Relaxed structures from a DFT study of CCHCH2CCCH2CH2CO adsorbed on Ru(0001)

They can include metastable forms and reference structures, such as a clean host or a free molecule. Learned potentials proposed many of the starting structures, and made any amorphous part.

A slab (C8H7ORu64), relaxed in rev-vdW-DF2 with the first 32 atoms held:
80
Lattice="10.8425 0 0 -5.4212 9.3898 0 0 0 22.5" pbc="T T F"
Ru 0 1.565 6
Ru 2.711 1.565 6
Ru 5.421 1.565 6
Ru 8.132 1.565 6
Ru -1.355 3.912 6
Ru 1.355 3.912 6
Ru 4.066 3.912 6
Ru 6.777 3.912 6
Ru -2.711 6.26 6
Ru 0 6.26 6
Ru 2.711 6.26 6
Ru 5.421 6.26 6
Ru -4.066 8.607 6
Ru -1.355 8.607 6
Ru 1.355 8.607 6
Ru 4.066 8.607 6
Ru 1.355 0.783 8.138
Ru 4.066 0.783 8.138
Ru 6.777 0.783 8.138
Ru 9.487 0.783 8.138
Ru 0 3.13 8.138
Ru 2.711 3.13 8.138
Ru 5.421 3.13 8.138
Ru 8.132 3.13 8.138
Ru -1.355 5.477 8.138
Ru 1.355 5.477 8.138
Ru 4.066 5.477 8.138
Ru 6.777 5.477 8.138
Ru -2.711 7.825 8.138
Ru 0 7.825 8.138
Ru 2.711 7.825 8.138
Ru 5.421 7.825 8.138
Ru -1.337 8.605 10.242
Ru 0 1.57 10.266
Ru 2.722 1.552 10.27
Ru 5.439 1.561 10.289
Ru 8.147 1.57 10.251
Ru -1.359 3.894 10.252
Ru 1.364 3.91 10.273
Ru 4.068 3.907 10.274
Ru 6.787 3.922 10.254
Ru -2.699 6.246 10.258
Ru 0.012 6.268 10.258
Ru 2.715 6.256 10.278
Ru 5.418 6.258 10.257
Ru -4.069 8.598 10.254
Ru 1.357 8.617 10.271
Ru 4.081 8.6 10.275
Ru 1.334 0.787 12.313
Ru 6.78 0.801 12.328
Ru 9.503 0.765 12.342
Ru 2.715 3.1 12.333
Ru 5.383 3.098 12.338
Ru 0.033 3.152 12.323
Ru 1.342 5.497 12.333
Ru 4.059 5.477 12.326
Ru -2.769 7.841 12.344
Ru 2.704 7.79 12.323
Ru 5.431 7.797 12.325
Ru 4.065 0.852 12.42
Ru -1.33 5.428 12.377
Ru 6.792 5.467 12.394
Ru 0.072 7.791 12.406
Ru 8.141 3.105 12.609
C -1.295 8.6 13.619
C -2.479 5.642 14.05
C 7.576 4.498 14.118
C 8.327 2.064 14.322
O 8.984 0.975 14.379
C -2.292 8.108 14.499
H -2.913 8.843 15.025
H 5.908 3.536 15.084
C -2.286 6.709 15.105
C 6.939 3.851 15.322
C 7.796 2.622 15.628
H -1.331 6.513 15.631
H -3.095 6.646 15.855
H 7.267 1.834 16.189
H 8.685 2.904 16.222
H 6.888 4.54 16.182

A slab (C8H7ORu64), relaxed in rev-vdW-DF2 with the first 32 atoms held:
80
Lattice="10.8425 0 0 -5.4212 9.3898 0 0 0 22.5" pbc="T T F"
Ru 0 1.565 6
Ru 2.711 1.565 6
Ru 5.421 1.565 6
Ru 8.132 1.565 6
Ru -1.355 3.912 6
Ru 1.355 3.912 6
Ru 4.066 3.912 6
Ru 6.777 3.912 6
Ru -2.711 6.26 6
Ru 0 6.26 6
Ru 2.711 6.26 6
Ru 5.421 6.26 6
Ru -4.066 8.607 6
Ru -1.355 8.607 6
Ru 1.355 8.607 6
Ru 4.066 8.607 6
Ru 1.355 0.783 8.138
Ru 4.066 0.783 8.138
Ru 6.777 0.783 8.138
Ru 9.487 0.783 8.138
Ru 0 3.13 8.138
Ru 2.711 3.13 8.138
Ru 5.421 3.13 8.138
Ru 8.132 3.13 8.138
Ru -1.355 5.477 8.138
Ru 1.355 5.477 8.138
Ru 4.066 5.477 8.138
Ru 6.777 5.477 8.138
Ru -2.711 7.825 8.138
Ru 0 7.825 8.138
Ru 2.711 7.825 8.138
Ru 5.421 7.825 8.138
Ru 8.136 1.574 10.227
Ru 2.722 6.247 10.231
Ru 0.009 1.563 10.284
Ru 2.715 1.567 10.281
Ru 5.446 1.567 10.265
Ru -1.345 3.907 10.27
Ru 1.361 3.91 10.277
Ru 4.077 3.911 10.28
Ru 6.783 3.9 10.277
Ru -2.711 6.259 10.259
Ru 0.006 6.254 10.268
Ru 5.423 6.272 10.267
Ru -4.069 8.597 10.261
Ru -1.358 8.615 10.267
Ru 1.379 8.602 10.257
Ru 4.075 8.601 10.265
Ru 4.092 0.817 12.343
Ru 0.001 3.153 12.337
Ru 2.707 3.171 12.326
Ru 5.436 3.184 12.322
Ru 8.15 3.15 12.321
Ru -1.363 5.479 12.328
Ru 1.364 5.496 12.324
Ru 4.069 5.494 12.332
Ru 6.769 5.456 12.323
Ru -0.023 7.78 12.311
Ru 6.734 0.802 12.416
Ru 9.48 0.801 12.376
Ru 1.371 0.858 12.386
Ru -2.612 7.781 12.38
Ru 2.687 7.821 12.389
Ru 5.398 7.843 12.533
C -3.889 8.55 13.635
C 3.125 8.771 14.131
C 4.49 9.013 14.086
C 5.937 0.865 14.245
O 4.681 0.914 14.413
C 1.361 0.173 14.594
C -0.029 0.177 15.17
H 2.207 0.563 15.169
H 1.605 8.004 15.419
C 2.273 8.88 15.378
C 6.831 0.761 15.46
H -0.36 1.183 15.484
H 7.483 1.65 15.48
H 5.362 8.916 16.07
H 2.925 8.842 16.269
H 6.21 0.752 16.372

A slab (C8H7ORu64), relaxed in rev-vdW-DF2 with the first 32 atoms held:
80
Lattice="10.8425 0 0 -5.4212 9.3898 0 0 0 22.5" pbc="T T F"
Ru 0 1.565 6
Ru 2.711 1.565 6
Ru 5.421 1.565 6
Ru 8.132 1.565 6
Ru -1.355 3.912 6
Ru 1.355 3.912 6
Ru 4.066 3.912 6
Ru 6.777 3.912 6
Ru -2.711 6.26 6
Ru 0 6.26 6
Ru 2.711 6.26 6
Ru 5.421 6.26 6
Ru -4.066 8.607 6
Ru -1.355 8.607 6
Ru 1.355 8.607 6
Ru 4.066 8.607 6
Ru 1.355 0.783 8.138
Ru 4.066 0.783 8.138
Ru 6.777 0.783 8.138
Ru 9.487 0.783 8.138
Ru 0 3.13 8.138
Ru 2.711 3.13 8.138
Ru 5.421 3.13 8.138
Ru 8.132 3.13 8.138
Ru -1.355 5.477 8.138
Ru 1.355 5.477 8.138
Ru 4.066 5.477 8.138
Ru 6.777 5.477 8.138
Ru -2.711 7.825 8.138
Ru 0 7.825 8.138
Ru 2.711 7.825 8.138
Ru 5.421 7.825 8.138
Ru 2.716 1.567 10.25
Ru -2.715 6.249 10.241
Ru 0.011 1.544 10.269
Ru 8.148 1.546 10.266
Ru 5.421 1.557 10.261
Ru -1.363 3.913 10.26
Ru 1.354 3.916 10.251
Ru 4.064 3.914 10.271
Ru 6.794 3.914 10.276
Ru 0.015 6.258 10.255
Ru 2.719 6.255 10.278
Ru 5.435 6.251 10.261
Ru -4.052 8.607 10.275
Ru -1.354 8.601 10.27
Ru 1.367 8.601 10.268
Ru 4.069 8.602 10.282
Ru 6.759 0.777 12.319
Ru 9.529 0.774 12.339
Ru 8.116 3.053 12.325
Ru 5.443 3.153 12.318
Ru 4.121 5.488 12.331
Ru -2.702 7.79 12.339
Ru 2.707 7.803 12.335
Ru 0.039 7.864 12.325
Ru 5.408 7.854 12.332
Ru 1.305 0.745 12.415
Ru 4.139 0.735 12.383
Ru -0.072 3.084 12.385
Ru 2.756 3.179 12.395
Ru -1.308 5.434 12.405
Ru 6.774 5.411 12.403
Ru 1.359 5.527 12.424
C 2.737 1.466 13.623
C 1.076 3.999 13.905
C -0.167 4.666 14.008
C -2.687 5.82 13.995
O -2.786 7.096 14.281
C 2.959 2.542 14.516
H 3.927 2.602 15.025
H 8.113 3.886 14.955
C 1.831 3.392 15.068
C -2.377 4.909 15.174
C -0.849 4.898 15.344
H 1.143 2.792 15.697
H 2.247 4.195 15.7
H -0.52 5.882 15.723
H -0.547 4.14 16.087
H -2.886 5.274 16.082

A slab (C8H7ORu64), relaxed in rev-vdW-DF2 with the first 32 atoms held:
80
Lattice="10.8425 0 0 -5.4212 9.3898 0 0 0 22.5" pbc="T T F"
Ru 0 1.565 6
Ru 2.711 1.565 6
Ru 5.421 1.565 6
Ru 8.132 1.565 6
Ru -1.355 3.912 6
Ru 1.355 3.912 6
Ru 4.066 3.912 6
Ru 6.777 3.912 6
Ru -2.711 6.26 6
Ru 0 6.26 6
Ru 2.711 6.26 6
Ru 5.421 6.26 6
Ru -4.066 8.607 6
Ru -1.355 8.607 6
Ru 1.355 8.607 6
Ru 4.066 8.607 6
Ru 1.355 0.783 8.138
Ru 4.066 0.783 8.138
Ru 6.777 0.783 8.138
Ru 9.487 0.783 8.138
Ru 0 3.13 8.138
Ru 2.711 3.13 8.138
Ru 5.421 3.13 8.138
Ru 8.132 3.13 8.138
Ru -1.355 5.477 8.138
Ru 1.355 5.477 8.138
Ru 4.066 5.477 8.138
Ru 6.777 5.477 8.138
Ru -2.711 7.825 8.138
Ru 0 7.825 8.138
Ru 2.711 7.825 8.138
Ru 5.421 7.825 8.138
Ru 2.714 1.549 10.245
Ru -1.366 3.92 10.247
Ru -2.715 6.254 10.242
Ru -4.049 8.605 10.246
Ru 0.017 1.546 10.269
Ru 5.421 1.562 10.267
Ru 8.148 1.558 10.267
Ru 1.352 3.911 10.258
Ru 4.075 3.917 10.256
Ru 6.79 3.91 10.271
Ru 0.005 6.25 10.285
Ru 2.72 6.257 10.267
Ru 5.427 6.25 10.276
Ru -1.364 8.601 10.266
Ru 1.379 8.604 10.272
Ru 4.067 8.605 10.281
Ru 6.764 0.795 12.323
Ru 9.525 0.792 12.337
Ru 5.452 3.144 12.319
Ru 8.131 3.07 12.323
Ru 2.766 3.17 12.344
Ru 4.075 5.48 12.327
Ru 2.722 7.81 12.336
Ru 5.404 7.843 12.327
Ru 0.043 7.885 12.328
Ru 1.32 0.727 12.415
Ru 4.125 0.747 12.403
Ru -0.049 3.114 12.368
Ru -1.297 5.487 12.448
Ru 1.353 5.483 12.432
Ru 6.753 5.451 12.377
Ru -2.684 7.794 12.366
C 2.703 1.517 13.627
C 0.788 4.022 14.008
C -2.374 6.567 14.022
C -0.101 5.083 14.121
O 7.4 5.866 14.313
C 2.807 2.627 14.502
H -0.84 7.796 14.893
H 3.758 2.769 15.029
C 1.615 3.372 15.088
C -1.447 6.917 15.178
C -0.533 5.714 15.425
H 0.968 2.691 15.676
H 1.987 4.146 15.783
H -1.088 4.939 15.986
H 0.344 5.992 16.037
H -2.038 7.181 16.071
